Relaxed surfaces of Ta4CoNi (I422)

Miller indices refer to the conventional cell with roughly a = 6.1 Å, c = 4.9 Å. A slab's termination, or an adsorbate's site, needn't be the most stable one. Unless it was free, the lattice is the bulk crystal's, which may come from another functional.

A (110) slab (2 Co, 2 Ni and 8 Ta atoms), relaxed in r2SCAN with the first 6 atoms held:
12
Lattice="4.9023 0 0 2.4512 4.3372 0 0 0 22.1846" pbc="T T F"
Ta 3.694 0.809 6.353
Ta 3.659 3.528 6.353
Ta 1.226 2.169 7.403
Co 0 0 8.369
Ni 2.451 0 8.369
Ta 3.677 2.169 9.147
Ta 1.224 0.772 10.547
Ta 6.129 3.566 10.547
Ta 3.677 2.169 11.874
Co 2.451 0 12.741
Ni 0 0 12.76
Ta 1.226 2.169 13.221

A (110) slab (2 Co, 2 Ni and 8 Ta atoms), relaxed in r2SCAN with the first 6 atoms held:
12
Lattice="4.9023 0 0 2.4512 4.3372 0 0 0 22.1846" pbc="T T F"
Ta 1.226 2.169 6.47
Ni 0 0 6.934
Co 2.451 0 6.952
Ta 3.677 2.169 7.815
Ta 1.226 0.779 9.147
Ta 6.128 3.558 9.147
Ta 3.677 2.169 10.579
Co 0 0 11.316
Ni 2.451 0 11.287
Ta 1.226 2.169 12.294
Ta 3.688 0.807 13.332
Ta 3.666 3.53 13.332

A (110) slab with O added as an adsorbate (6 Co, 6 Ni, 1 O and 24 Ta atoms), relaxed in r2SCAN with the first 18 atoms held:
37
Lattice="7.3535 4.3372 0 -7.3535 4.3372 0 0 0 22.1846" pbc="T T F"
Ta -3.677 2.169 6.47
Ta 1.226 2.169 6.47
Ta -1.226 6.506 6.47
Ni 0 0 6.934
Ni -2.451 4.337 6.934
Ni 2.451 4.337 6.934
Co -4.902 4.337 6.952
Co 0 4.337 6.952
Co 4.902 4.337 6.952
Ta -1.226 2.169 7.815
Ta 3.677 2.169 7.815
Ta 1.226 6.506 7.815
Ta 1.226 0.779 9.147
Ta -3.677 3.558 9.147
Ta 1.226 3.558 9.147
Ta -1.226 5.116 9.147
Ta 3.677 5.116 9.147
Ta -1.226 7.895 9.147
Ta -3.677 6.505 10.546
Ta -1.238 2.148 10.589
Ta 1.238 6.524 10.588
Ni -4.899 4.333 11.296
Co -2.45 4.33 11.308
Ni 0 4.336 11.27
Co 2.451 4.341 11.31
Ni 4.899 4.34 11.295
Co 0.001 8.672 11.374
Ta 1.229 2.181 12.187
Ta -1.229 6.493 12.186
Ta 3.676 6.504 12.32
Ta -1.198 3.513 13.326
Ta 3.655 3.546 13.283
Ta -3.65 5.122 13.283
Ta 1.199 5.154 13.326
Ta -1.23 0.787 13.452
Ta 1.235 7.881 13.455
O -7.348 4.339 14.712

A (110) slab with O added as an adsorbate (6 Co, 6 Ni, 1 O and 24 Ta atoms), relaxed in r2SCAN with the first 18 atoms held:
37
Lattice="7.3535 4.3372 0 -7.3535 4.3372 0 0 0 22.1846" pbc="T T F"
Ta -3.677 2.169 6.47
Ta 1.226 2.169 6.47
Ta -1.226 6.506 6.47
Ni 0 0 6.934
Ni -2.451 4.337 6.934
Ni 2.451 4.337 6.934
Co -4.902 4.337 6.952
Co 0 4.337 6.952
Co 4.902 4.337 6.952
Ta -1.226 2.169 7.815
Ta 3.677 2.169 7.815
Ta 1.226 6.506 7.815
Ta 1.226 0.779 9.147
Ta -3.677 3.558 9.147
Ta 1.226 3.558 9.147
Ta -1.226 5.116 9.147
Ta 3.677 5.116 9.147
Ta -1.226 7.895 9.147
Ta -1.225 2.169 10.605
Ta -3.671 6.504 10.568
Ta 1.218 6.508 10.567
Ni -4.902 4.337 11.271
Co -2.444 4.338 11.319
Ni -0.01 4.341 11.298
Co 2.451 4.337 11.313
Ni 4.913 4.333 11.298
Co 7.347 4.337 11.318
Ta -3.667 2.167 12.225
Ta 1.214 2.171 12.23
Ta -1.226 6.505 12.279
Ta 3.657 3.524 13.31
Ta -3.666 5.13 13.298
Ta 1.247 5.15 13.311
Ta 1.218 7.882 13.298
Ta -1.235 0.768 13.466
Ta -1.211 3.565 13.465
O -1.227 2.168 14.794
